Relaxed surfaces of MgBNBe (P-3m1)

Miller indices refer to the conventional cell with roughly a = 3.0 Å, c = 17.1 Å. A slab's termination, or an adsorbate's site, needn't be the most stable one. Unless it was free, the lattice is the bulk crystal's, which may come from another functional.

A (01-13) slab (20 B, 20 Be, 20 Mg and 20 N atoms), relaxed in r2SCAN with the first 28 atoms held:
80
Lattice="2.9944 0 0 -1.4972 18.8633 0 0 0 26.0702" pbc="T T F"
N 0 12.664 10.915
Mg 0 16.715 10.979
B 1.497 18.674 11.041
Be 0 7.803 11.218
Be 1.497 13.458 11.505
B 1.497 0.18 11.823
Mg 0 2.139 11.885
B 1.497 4.098 11.947
Be 0 9.683 12.265
Be 1.497 15.338 12.551
B 0 4.467 12.728
Mg 1.497 6.426 12.791
N 1.497 10.477 12.854
N 0 8.084 12.989
Mg 0 12.105 13.066
N 0 16.127 13.143
N 1.497 13.734 13.278
Mg 1.497 17.785 13.342
B 1.497 0.88 13.404
Be 1.497 8.873 13.581
Be 0 14.528 13.867
B 0 1.249 14.185
Mg 1.497 3.209 14.247
B 0 5.168 14.309
Be 1.497 10.753 14.627
Be 0 16.408 14.914
B 1.497 5.537 15.091
Mg 0 7.496 15.153
Mg 1.497 18.777 7.069
B 1.497 2.092 7.326
B 0 2.407 7.763
Be 0 7.629 7.843
Mg 1.497 4.454 8.003
Be 1.497 13.23 8.105
N 1.497 8.388 8.162
N 0 6.032 8.345
Mg 0 10.075 8.336
N 0 14.006 8.42
Mg 1.497 15.667 8.504
N 1.497 11.651 8.628
B 0 17.661 8.674
Be 1.497 6.737 8.936
Be 0 12.366 9.206
B 1.497 17.96 9.354
Mg 1.497 1.04 9.529
B 0 3.063 9.537
Be 1.497 8.656 9.937
Be 0 14.298 10.204
B 1.497 3.379 10.289
Mg 0 5.356 10.449
N 0 9.423 10.506
N 1.497 7.037 10.663
Mg 1.497 11.045 10.733
N 1.497 15.064 10.782
N 0 11.524 15.176
N 1.497 9.146 15.344
Mg 1.497 13.161 15.377
N 1.497 17.153 15.468
N 0 14.768 15.617
Mg 0 18.852 15.682
B 0 1.931 15.842
Be 0 9.914 15.897
Be 1.497 15.527 16.18
B 1.497 2.246 16.615
Mg 0 4.279 16.771
B 1.497 6.263 16.857
Be 0 11.835 16.894
Be 1.497 17.417 17.18
B 0 6.61 17.312
Mg 1.497 8.574 17.525
N 1.497 12.544 17.473
N 0 10.201 17.69
Mg 0 14.114 17.777
N 0 18.114 17.783
Be 1.497 10.979 18.006
N 1.497 15.772 17.961
Mg 0 0.766 18.149
Be 0 16.532 18.284
B 1.497 2.84 18.39
B 0 3 18.795

A (01-13) slab (20 B, 20 Be, 20 Mg and 20 N atoms), relaxed in r2SCAN with the first 27 atoms held:
80
Lattice="2.9944 0 0 -1.4972 18.8633 0 0 0 25.8137" pbc="T T F"
N 1.497 12.918 10.843
N 0 10.525 10.977
Mg 0 14.576 11.041
B 1.497 16.535 11.103
Be 0 5.664 11.28
Be 1.497 11.319 11.567
Mg 0 0 11.947
B 0 16.904 11.885
B 1.497 1.959 12.009
Be 0 7.544 12.327
Be 1.497 13.199 12.613
B 0 2.328 12.79
Mg 1.497 4.287 12.852
N 1.497 8.338 12.916
N 0 5.945 13.051
Mg 0 9.966 13.128
N 0 13.988 13.205
N 1.497 11.595 13.34
Mg 1.497 15.646 13.403
B 0 17.604 13.465
Be 1.497 6.734 13.643
Be 0 12.389 13.929
B 1.497 17.973 14.247
Mg 1.497 1.07 14.309
B 0 3.029 14.371
Be 1.497 8.614 14.689
Be 0 14.269 14.976
Mg 1.497 16.874 6.953
B 0 15.093 7.121
B 1.497 0.022 7.356
B 0 0.32 7.808
Be 0 5.496 7.906
Mg 1.497 2.346 8.045
N 1.497 6.242 8.231
Be 1.497 11.055 8.166
Mg 1.497 13.497 8.32
N 0 3.895 8.406
Mg 0 7.945 8.399
N 0 11.825 8.475
N 1.497 9.482 8.699
B 0 15.496 8.714
Be 1.497 4.609 8.997
Be 0 10.228 9.274
B 1.497 15.821 9.482
B 0 0.94 9.594
Mg 0 17.757 9.576
Be 1.497 6.523 10.003
Be 0 12.18 10.24
B 1.497 1.239 10.341
Mg 0 3.227 10.504
N 0 7.273 10.577
N 1.497 4.887 10.731
Mg 1.497 8.917 10.794
B 1.497 3.374 15.127
Mg 0 5.375 15.146
N 0 9.377 15.239
N 1.497 6.999 15.397
Mg 1.497 11.033 15.439
N 1.497 15.019 15.53
N 0 12.63 15.683
Mg 0 16.695 15.764
B 1.497 18.669 15.841
Be 0 7.781 15.952
Be 1.497 13.399 16.251
B 1.497 0.116 16.649
B 1.497 4.085 16.934
Mg 0 2.054 17.039
Be 0 9.698 16.954
B 0 4.445 17.322
Be 1.497 15.305 17.26
Mg 1.497 6.44 17.533
N 1.497 10.394 17.536
N 0 8.045 17.742
Mg 0 11.984 17.844
N 0 15.98 17.844
N 1.497 13.633 18.027
Be 1.497 8.831 18.063
B 1.497 0.563 18.21
Be 0 14.399 18.342
Mg 1.497 17.552 18.288

A (0001) slab (4 B, 4 Be, 4 Mg and 4 N atoms), relaxed in r2SCAN with the first 6 atoms held:
16
Lattice="2.9944 0 0 -1.4972 2.5932 0 0 0 30.2234" pbc="T T F"
Be 0 1.729 12.194
N 1.497 0.864 12.668
Mg 0 0 14.096
B 1.497 0.864 15.869
B 0 1.729 15.855
Mg 0 0 17.629
Be 0 1.729 7.244
N 1.497 0.864 7.581
Mg 0 0 9.03
N 0 1.729 10.431
Be 1.497 0.864 10.91
B 1.497 0.864 19.401
B 0 1.729 19.386
Mg 0 0 21.166
N 0 1.729 22.649
Be 1.497 0.864 22.976

A (10-10) slab (16 B, 16 Be, 16 Mg and 16 N atoms), relaxed in r2SCAN:
64
Lattice="2.9944 0 0 0 17.1843 0 0 0 27.2861" pbc="T T F"
Mg 0 3.672 7.284
B 1.497 1.912 8.157
N 1.497 5.013 8.229
Be 1.497 6.661 8.381
B 0 1.752 8.804
Be 0 5.424 9.018
N 0 7.217 8.977
Mg 1.497 0.107 9.719
Mg 1.497 8.655 9.806
Mg 1.497 3.611 9.885
B 0 1.79 10.701
N 0 4.963 10.738
Be 0 6.727 10.714
N 0 9.921 10.705
B 0 15.558 10.7
Be 0 11.556 10.83
B 1.497 15.434 11.211
N 1.497 12.123 11.442
B 1.497 1.826 11.523
N 1.497 7.187 11.534
Be 1.497 10.365 11.529
Be 1.497 5.444 11.579
Mg 0 13.61 12.077
Mg 0 0.083 12.371
Mg 0 8.565 12.381
Mg 0 3.573 12.477
B 1.497 15.399 13.138
Be 1.497 6.729 13.244
N 1.497 9.962 13.228
Be 1.497 11.726 13.172
N 1.497 4.973 13.287
B 1.497 1.789 13.363
B 0 15.395 13.924
Be 0 10.455 14.042
N 0 12.212 13.999
B 0 1.785 14.148
Be 0 5.458 14.115
N 0 7.222 14.058
Mg 1.497 13.611 14.809
Mg 1.497 8.62 14.905
Mg 1.497 17.102 14.915
Mg 1.497 3.574 15.209
Be 0 11.74 15.707
N 0 5.062 15.844
Be 0 6.819 15.758
N 0 9.997 15.752
B 0 15.358 15.763
B 0 1.75 16.075
Be 1.497 5.628 16.456
N 1.497 12.221 16.548
B 1.497 1.626 16.586
N 1.497 7.263 16.581
Be 1.497 10.457 16.572
B 1.497 15.395 16.585
Mg 0 13.573 17.401
Mg 0 8.53 17.48
Mg 0 17.077 17.568
N 1.497 9.968 18.309
Be 1.497 11.76 18.268
B 1.497 15.432 18.482
Be 0 10.523 18.905
N 0 12.171 19.057
B 0 15.272 19.129
Mg 1.497 13.512 20.002
